Relaxed surfaces of CaPr2YZn2 (P21/m)

Miller indices refer to the conventional cell with roughly a = 7.1 Å, b = 5.1 Å, c = 9.7 Å, beta = 90.5°. A slab's termination, or an adsorbate's site, needn't be the most stable one. Unless it was free, the lattice is the bulk crystal's, which may come from another functional.

A (10-1) slab (4 Ca, 8 Pr, 4 Y and 8 Zn atoms), relaxed in r2SCAN with the first 12 atoms held:
24
Lattice="5.1169 0 0 0 11.5492 0 0 0 25.2739" pbc="T T F"
Y 1.279 5.85 10.132
Zn 3.838 11.067 10.669
Pr 1.279 1.224 11.142
Pr 3.838 3.683 11.55
Ca 1.279 9.273 11.644
Zn 3.838 6.713 11.742
Zn 1.279 3.158 13.532
Ca 3.838 0.597 13.63
Pr 1.279 6.187 13.724
Pr 3.838 8.646 14.132
Zn 1.279 10.353 14.605
Y 3.838 4.02 15.142
Ca 3.838 5.358 7.683
Zn 1.279 7.571 7.939
Pr 1.279 10.581 8.046
Pr 3.838 1.584 8.521
Zn 1.279 3.24 8.818
Y 3.838 8.445 9.406
Y 1.279 1.425 15.868
Zn 3.838 6.631 16.456
Pr 1.279 8.287 16.753
Pr 3.838 10.839 17.228
Zn 3.838 2.299 17.335
Ca 1.279 4.512 17.591

A (101) slab (4 Ca, 8 Pr, 4 Y and 8 Zn atoms), relaxed in r2SCAN with the first 12 atoms held:
24
Lattice="5.1169 0 0 0 11.8237 0 0 0 25.1938" pbc="T T F"
Pr 1.279 2.645 10.244
Zn 3.838 9.074 10.661
Y 1.279 7.309 11.128
Ca 3.838 4.921 11.429
Pr 1.279 10.881 11.63
Zn 3.838 1.791 11.795
Zn 1.279 5.455 13.398
Pr 3.838 8.188 13.564
Ca 1.279 2.325 13.765
Y 3.838 11.76 14.066
Zn 1.279 9.995 14.533
Pr 3.838 4.601 14.95
Zn 1.279 1.001 7.866
Pr 3.838 3.311 7.853
Ca 1.279 9.534 8.054
Y 3.838 6.939 8.633
Zn 1.279 5.365 8.855
Pr 3.838 0.061 9.374
Pr 1.279 7.185 15.82
Zn 3.838 1.88 16.339
Y 1.279 0.306 16.561
Ca 3.838 9.535 17.14
Pr 1.279 3.934 17.341
Zn 3.838 6.244 17.328

A (10-2) slab (6 Ca, 12 Pr, 6 Y and 12 Zn atoms), relaxed in r2SCAN with the first 14 atoms held:
36
Lattice="5.1169 0 0 0 16.9635 0 0 0 27.1129" pbc="T T F"
Pr 1.279 4.832 11.501
Pr 1.279 14.724 11.696
Y 1.279 9.526 12.119
Y 3.838 12.204 12.295
Pr 3.838 7.006 12.718
Pr 3.838 16.898 12.914
Ca 3.838 3.398 13.628
Zn 1.279 1.38 13.937
Zn 3.838 9.791 13.926
Zn 1.279 5.84 14.405
Zn 3.838 14.251 14.393
Ca 1.279 12.234 14.702
Pr 1.279 15.696 15.417
Pr 1.279 8.625 15.612
Pr 1.279 4.219 7.921
Y 3.838 1.839 8.189
Y 1.279 16.165 8.29
Pr 3.838 6.002 9.126
Pr 3.838 13.581 9.212
Ca 3.838 9.668 9.634
Zn 3.838 16.472 9.888
Zn 1.279 7.44 9.979
Zn 1.279 11.978 10.412
Zn 3.838 3.443 10.538
Ca 1.279 1.502 10.767
Y 1.279 3.413 16.094
Y 3.838 6.101 16.133
Pr 3.838 1.028 16.54
Pr 3.838 11.107 16.759
Zn 1.279 12.669 17.63
Zn 3.838 3.88 17.799
Ca 3.838 14.584 17.938
Zn 1.279 0.182 17.962
Zn 3.838 8.355 18.064
Ca 1.279 5.97 18.619
Pr 1.279 9.955 19.011

A (102) slab (6 Ca, 12 Pr, 6 Y and 12 Zn atoms), relaxed in r2SCAN with the first 12 atoms held:
36
Lattice="5.1169 0 0 0 17.3376 0 0 0 26.7767" pbc="T T F"
Ca 1.279 1.668 11.612
Pr 3.838 4.205 11.995
Pr 1.279 6.981 12.008
Ca 3.838 9.518 12.392
Y 3.838 16.843 12.67
Pr 3.838 13.301 13.353
Zn 1.279 15.325 13.684
Zn 3.838 6.676 13.753
Zn 1.279 10.662 14.082
Zn 3.838 2.013 14.151
Pr 1.279 4.036 14.482
Y 1.279 0.494 15.165
Ca 1.279 12.749 7.844
Pr 1.279 0.508 8.236
Ca 3.838 3.281 8.56
Pr 3.838 15.289 8.591
Y 3.838 10.371 9.007
Pr 3.838 6.909 9.542
Zn 1.279 9.064 9.766
Zn 3.838 0.593 9.94
Zn 1.279 4.611 10.079
Zn 3.838 12.94 10.281
Pr 1.279 15.149 10.748
Y 1.279 11.614 11.295
Ca 1.279 7.788 15.405
Pr 3.838 10.176 15.722
Pr 1.279 13.056 15.833
Y 3.838 5.516 16.442
Ca 3.838 15.704 16.612
Pr 3.838 2.146 17.379
Zn 1.279 3.975 17.415
Zn 3.838 12.453 17.512
Zn 1.279 0.126 17.913
Zn 3.838 8.096 17.939
Pr 1.279 10.364 18.245
Y 1.279 6.585 18.682
